Relaxed structures: P4/nmm ZrS(001) on P63/mmc GaS(0001)

5 cells of ZrS(001) on 6 of GaS(0001), with [100] along [11-20]; the film is strained by +3.5% and −0.4% in the plane and −2.2% along its normal. The learned potential PET-MAD placed the film on the substrate, for up to three pairs of terminations. DFT then relaxed up to 6 Å on each side of the interface, with the rest of the substrate held and the rest of the film rigid, and the same atoms of each slab alone.

The interface (36 Ga, 66 S and 30 Zr atoms), relaxed in r2SCAN+rVV10:
132
Lattice="3.5784 0 0 0 18.5939 0 0 0 51.2" pbc="T T F"
S 0 2.069 6.81
S 1.789 5.168 6.81
S 0 8.267 6.81
S 1.789 11.366 6.81
S 0 14.465 6.81
S 1.789 17.564 6.81
Ga 1.789 1.036 7.89
Ga 0 4.135 7.89
Ga 1.789 7.234 7.89
Ga 0 10.333 7.89
Ga 1.789 13.432 7.89
Ga 0 16.53 7.89
Ga 1.791 1.032 10.336
Ga 0.002 4.131 10.336
Ga 1.791 7.23 10.336
Ga 0.002 10.329 10.336
Ga 1.791 13.428 10.336
Ga 0.002 16.527 10.336
S 0 2.066 11.412
S 1.789 5.165 11.412
S 0 8.264 11.412
S 1.789 11.363 11.412
S 0 14.462 11.412
S 1.789 17.561 11.412
S 1.789 1.033 14.563
S 0 4.132 14.563
S 1.789 7.231 14.563
S 0 10.33 14.563
S 1.789 13.429 14.563
S 0 16.528 14.563
Ga 0 2.066 15.637
Ga 1.789 5.165 15.637
Ga 0 8.264 15.637
Ga 1.789 11.363 15.637
Ga 0 14.462 15.637
Ga 1.789 17.561 15.637
Ga 0 2.066 18.074
Ga 1.789 5.165 18.074
Ga 0 8.264 18.074
Ga 1.789 11.363 18.074
Ga 0 14.462 18.074
Ga 1.789 17.561 18.074
S 1.789 1.033 19.147
S 0 4.132 19.147
S 1.789 7.231 19.147
S 0 10.33 19.147
S 1.789 13.429 19.147
S 0 16.528 19.147
S 0 2.066 22.299
S 1.789 5.165 22.299
S 0 8.264 22.299
S 1.789 11.363 22.299
S 0 14.462 22.299
S 1.789 17.561 22.299
Ga 1.79 7.228 23.348
Ga 1.79 1.028 23.373
Ga 3.578 4.136 23.365
Ga 3.578 10.333 23.363
Ga 1.79 13.425 23.368
Ga 3.577 16.532 23.389
Ga 1.793 1.036 25.816
Ga 3.573 4.159 25.794
Ga 1.793 7.227 25.761
Ga 3.572 10.328 25.79
Ga 1.792 13.407 25.806
Ga 3.572 16.533 25.85
S 0.005 8.252 26.824
S 0.006 2.098 26.869
S 1.782 5.187 26.879
S 1.781 11.333 26.898
S 0.005 14.441 26.888
S 1.78 17.576 26.958
S 3.409 0.986 30.084
S 3.413 4.691 30.059
S 3.408 8.433 30.13
S 3.413 12.175 30.051
S 3.41 15.862 30.064
Zr 1.62 2.852 30.692
Zr 1.623 6.537 30.697
Zr 1.624 10.335 30.686
Zr 1.622 14.015 30.687
Zr 1.623 17.716 30.656
Zr 3.4 0.954 32.734
Zr 3.4 4.697 32.738
Zr 3.399 12.109 32.731
Zr 3.4 15.858 32.726
Zr 3.399 8.405 32.757
S 1.611 17.701 33.248
S 1.611 2.823 33.261
S 1.61 6.548 33.27
S 1.609 10.26 33.264
S 1.61 13.985 33.257
S 3.402 0.974 35.567
S 3.402 4.693 35.567
S 3.402 8.412 35.567
S 3.402 12.13 35.567
S 3.402 15.849 35.567
Zr 1.613 2.834 36.091
Zr 1.613 6.553 36.091
Zr 1.613 10.272 36.091
Zr 1.613 13.991 36.091
Zr 1.613 17.709 36.091
Zr 3.403 0.976 38.222
Zr 3.403 4.694 38.222
Zr 3.403 8.413 38.222
Zr 3.403 12.132 38.222
Zr 3.403 15.851 38.222
S 1.613 2.834 38.745
S 1.613 6.553 38.745
S 1.613 10.271 38.745
S 1.613 13.99 38.745
S 1.613 17.709 38.745
S 3.402 0.956 41.042
S 3.402 4.675 41.042
S 3.402 8.393 41.042
S 3.402 12.112 41.042
S 3.402 15.831 41.042
Zr 1.613 2.814 41.687
Zr 1.613 6.532 41.687
Zr 1.613 10.251 41.687
Zr 1.613 13.97 41.687
Zr 1.613 17.689 41.687
Zr 3.399 0.954 43.654
Zr 3.399 4.672 43.654
Zr 3.399 8.391 43.654
Zr 3.399 12.11 43.654
Zr 3.399 15.829 43.654
S 1.61 2.813 44.34
S 1.61 6.532 44.34
S 1.61 10.251 44.34
S 1.61 13.97 44.34
S 1.61 17.689 44.34

The strained slab of P4/nmm ZrS(001) alone (30 S and 30 Zr atoms), relaxed in r2SCAN+rVV10:
60
Lattice="3.5784 0 0 0 18.5939 0 0 0 28" pbc="T T F"
S 3.392 1.008 6.887
S 3.392 4.726 6.887
S 3.392 8.446 6.887
S 3.392 12.165 6.888
S 3.392 15.883 6.887
Zr 1.602 2.869 7.556
Zr 1.603 6.588 7.557
Zr 1.603 10.308 7.557
Zr 1.603 14.026 7.557
Zr 1.603 17.745 7.557
Zr 3.393 1 9.581
Zr 3.393 4.719 9.581
Zr 3.393 8.437 9.581
Zr 3.393 12.156 9.582
Zr 3.393 15.875 9.581
S 1.604 2.859 10.127
S 1.604 6.578 10.127
S 1.604 10.297 10.127
S 1.604 14.016 10.127
S 1.604 17.734 10.127
S 3.392 1.006 12.418
S 3.392 4.724 12.418
S 3.392 8.443 12.418
S 3.392 12.162 12.418
S 3.392 15.881 12.418
Zr 1.603 2.866 12.942
Zr 1.603 6.585 12.942
Zr 1.603 10.303 12.942
Zr 1.603 14.022 12.942
Zr 1.603 17.741 12.942
Zr 3.393 1.007 15.073
Zr 3.393 4.726 15.073
Zr 3.393 8.445 15.073
Zr 3.393 12.164 15.073
Zr 3.393 15.882 15.073
S 1.603 2.865 15.595
S 1.603 6.584 15.595
S 1.603 10.303 15.595
S 1.603 14.022 15.595
S 1.603 17.741 15.595
S 3.393 0.987 17.892
S 3.393 4.706 17.892
S 3.393 8.425 17.892
S 3.393 12.144 17.892
S 3.393 15.863 17.892
Zr 1.603 2.845 18.538
Zr 1.603 6.564 18.538
Zr 1.603 10.283 18.538
Zr 1.603 14.002 18.538
Zr 1.603 17.72 18.538
Zr 3.389 0.985 20.504
Zr 3.389 4.704 20.504
Zr 3.389 8.423 20.504
Zr 3.389 12.142 20.504
Zr 3.389 15.86 20.504
S 1.6 2.845 21.191
S 1.6 6.564 21.191
S 1.6 10.283 21.191
S 1.6 14.001 21.191
S 1.6 17.72 21.191
